Relaxed structures: C2/m Ga4GeO8(20-1) on R-3 CaPtF6(11-20)

2 cells of Ga4GeO8(20-1) on 1 of CaPtF6(11-20), with [010] along [1-10-1]; the film is strained by −1.7% and −4.2% in the plane and +3.9% along its normal. The learned potential PET-MAD placed the film on the substrate, for up to three pairs of terminations. DFT then relaxed up to 6 Å on each side of the interface, with the rest of the substrate held and the rest of the film rigid, and the same atoms of each slab alone.

The interface (8 Ca, 48 F, 24 Ga, 6 Ge, 48 O and 8 Pt atoms), relaxed in r2SCAN+rVV10:
142
Lattice="5.7775 0 0 1.3326 7.5686 0 0 0 53.76" pbc="T T F"
F 3.405 6.731 7.017
F 3.165 1.841 7.625
F 5.996 7.046 7.782
Pt 2.979 0.059 8.445
Ca 3.573 3.832 8.65
F 1.263 0.657 9.206
F 5.606 3.251 9.274
F 4.121 5.902 9.318
F 3.931 0.885 9.958
F 1.2 5.446 10.096
F 2.401 3.14 10.352
Ca 5.769 0.011 10.902
Pt 0.673 3.782 10.96
F 4.716 4.403 11.573
F 5.985 2.096 11.784
F 3.25 6.915 11.921
F 3.196 1.724 12.638
F 1.544 4.359 12.581
F 5.927 6.95 12.765
Pt 2.889 0 13.473
Ca 3.555 3.784 13.473
F 1.184 0.619 14.182
F 3.888 5.852 14.329
F 5.489 3.125 14.443
F 3.843 0.659 15.037
F 1 5.501 15.152
F 2.371 3.166 15.299
Ca 0 0 16.007
Pt 0.666 3.784 16.007
F 4.739 4.403 16.715
F 6.11 2.067 16.863
F 3.267 6.909 16.977
F 1.621 4.444 17.571
F 3.222 1.717 17.685
F 5.927 6.95 17.833
Pt 2.889 0 18.541
Ca 3.555 3.784 18.541
F 1.184 0.619 19.249
F 3.888 5.852 19.397
F 5.489 3.125 19.511
F 3.843 0.659 20.105
F 1 5.501 20.219
F 2.371 3.166 20.366
Ca 0 0 21.075
Pt 0.666 3.784 21.075
F 4.758 4.383 21.824
F 6.099 2.079 21.925
F 3.307 6.844 21.853
F 3.233 1.653 22.641
F 1.643 4.412 22.629
F 5.921 6.919 22.964
Pt 4.138 7.522 23.469
Ca 3.586 3.68 23.635
F 1.034 0.524 23.991
F 3.723 5.834 24.346
F 3.621 0.632 25.075
F 2.146 2.819 25.084
F 5.213 2.978 25.065
F 0.975 5.085 25.514
Ca 6.914 7.297 25.74
Pt 0.824 3.342 26.378
F 0.647 1.53 27.001
O 5.404 6.74 27.446
O 2.393 6.531 27.462
F 2.26 3.66 27.683
F 5.27 3.832 27.73
Ga 3.901 6.633 28.394
Ga 6.775 6.588 28.593
O 2.49 0.5 29.605
O 5.388 0.532 29.634
O 3.873 5.18 29.648
Ga 2.446 3.853 29.78
Ga 5.323 3.853 29.816
O 0.984 5.163 29.756
O 1.009 2.682 29.989
O 3.893 2.673 29.962
Ge 1.049 1 30.73
Ge 3.925 0.995 30.725
O 2.396 6.9 31.487
O 5.286 6.894 31.479
O 2.433 4.376 31.838
O 5.302 4.375 31.842
Ga 3.846 5.76 31.783
Ga 6.739 5.751 31.801
O 2.483 1.49 31.899
O 5.364 1.494 31.902
Ga 2.457 2.934 33.019
Ga 5.344 2.929 33.022
O 3.849 6 33.732
O 6.737 6 33.732
O 1.011 2.976 34.102
O 3.9 2.976 34.102
Ga 2.404 6.048 34.819
Ga 5.292 6.048 34.819
O 2.385 7.543 35.893
O 5.274 7.543 35.893
Ga 1.007 3.268 36.044
Ga 3.896 3.268 36.044
O 2.432 4.619 35.995
O 5.321 4.619 35.995
O 2.461 2.121 36.384
O 5.35 2.121 36.384
Ge 2.492 0.442 37.067
Ge 5.381 0.442 37.067
O 3.844 6.33 37.751
O 6.733 6.33 37.751
O 0.985 3.832 38.14
O 3.874 3.832 38.14
Ga 2.409 5.185 38.094
Ga 5.298 5.185 38.094
O 1.044 0.909 38.242
O 3.933 0.909 38.242
Ga 1.02 2.401 39.316
Ga 3.908 2.401 39.316
O 2.412 5.475 40.034
O 5.301 5.475 40.034
O 2.463 2.45 40.404
O 5.352 2.45 40.404
Ga 3.856 5.501 41.118
Ga 6.745 5.501 41.118
O 0.998 4.016 42.259
O 3.887 4.016 42.259
Ga 2.466 2.586 42.357
Ga 5.355 2.586 42.357
O 3.831 6.84 42.357
O 6.72 6.84 42.357
O 1.028 1.445 42.619
O 3.917 1.445 42.619
Ge 2.383 7.404 43.521
Ge 5.272 7.404 43.521
Ga 0.979 4.508 44.175
Ga 3.868 4.508 44.175
O 2.409 5.713 44.313
O 5.297 5.713 44.313
O 2.443 3.219 44.385
O 5.331 3.219 44.385
O 2.492 0.358 44.593
O 5.381 0.358 44.593
Ga 2.468 1.841 45.797
Ga 5.357 1.841 45.797
O 1.024 2.027 46.75
O 3.913 2.027 46.75

The strained slab of C2/m Ga4GeO8(20-1) alone (24 Ga, 6 Ge and 48 O atoms), relaxed in r2SCAN+rVV10:
78
Lattice="5.7775 0 0 1.3326 7.5686 0 0 0 33.6" pbc="T T F"
O 2.397 6.378 7.134
O 5.286 6.378 7.134
Ga 3.841 6.591 8.079
Ga 6.73 6.591 8.079
O 2.487 0.511 9.277
O 5.376 0.511 9.278
O 0.98 5.224 9.495
O 3.868 5.223 9.495
O 1.013 2.73 9.566
O 3.902 2.73 9.566
Ga 2.443 3.934 9.687
Ga 5.332 3.934 9.687
Ge 1.04 1.035 10.348
Ge 3.929 1.035 10.348
O 2.393 6.993 11.251
O 5.282 6.993 11.251
O 2.48 1.596 11.514
O 5.369 1.596 11.514
Ga 3.844 5.851 11.51
Ga 6.733 5.851 11.51
O 2.422 4.42 11.61
O 5.311 4.42 11.61
Ga 2.455 2.934 12.751
Ga 5.344 2.934 12.751
O 3.848 5.99 13.464
O 6.737 5.99 13.464
O 1.011 2.966 13.834
O 3.899 2.966 13.834
Ga 2.403 6.038 14.551
Ga 5.292 6.038 14.551
O 2.384 7.533 15.624
O 5.273 7.533 15.624
O 2.432 4.609 15.727
O 5.32 4.609 15.727
Ga 1.006 3.258 15.776
Ga 3.895 3.258 15.776
O 2.46 2.111 16.116
O 5.349 2.111 16.116
Ge 2.491 0.431 16.799
Ge 5.38 0.431 16.799
O 3.843 6.32 17.482
O 6.732 6.32 17.482
Ga 2.409 5.175 17.826
Ga 5.297 5.175 17.826
O 0.984 3.822 17.872
O 3.873 3.822 17.872
O 1.043 0.899 17.973
O 3.932 0.899 17.973
Ga 1.019 2.391 19.048
Ga 3.908 2.391 19.048
O 2.411 5.464 19.765
O 5.3 5.464 19.765
O 2.463 2.44 20.135
O 5.352 2.44 20.135
Ga 0.967 5.491 20.85
Ga 3.855 5.491 20.85
O 0.998 4.006 21.991
O 3.886 4.006 21.991
Ga 2.465 2.576 22.089
Ga 5.354 2.576 22.089
O 3.831 6.829 22.089
O 6.719 6.829 22.089
O 1.027 1.435 22.351
O 3.916 1.435 22.351
Ge 2.382 7.393 23.253
Ge 5.271 7.393 23.253
Ga 0.978 4.498 23.906
Ga 3.867 4.498 23.906
O 2.408 5.702 24.045
O 5.296 5.702 24.045
O 2.442 3.208 24.117
O 5.331 3.208 24.117
O 2.491 0.347 24.324
O 5.38 0.347 24.324
Ga 2.467 1.831 25.529
Ga 5.356 1.831 25.529
O 1.024 2.017 26.482
O 3.912 2.017 26.482
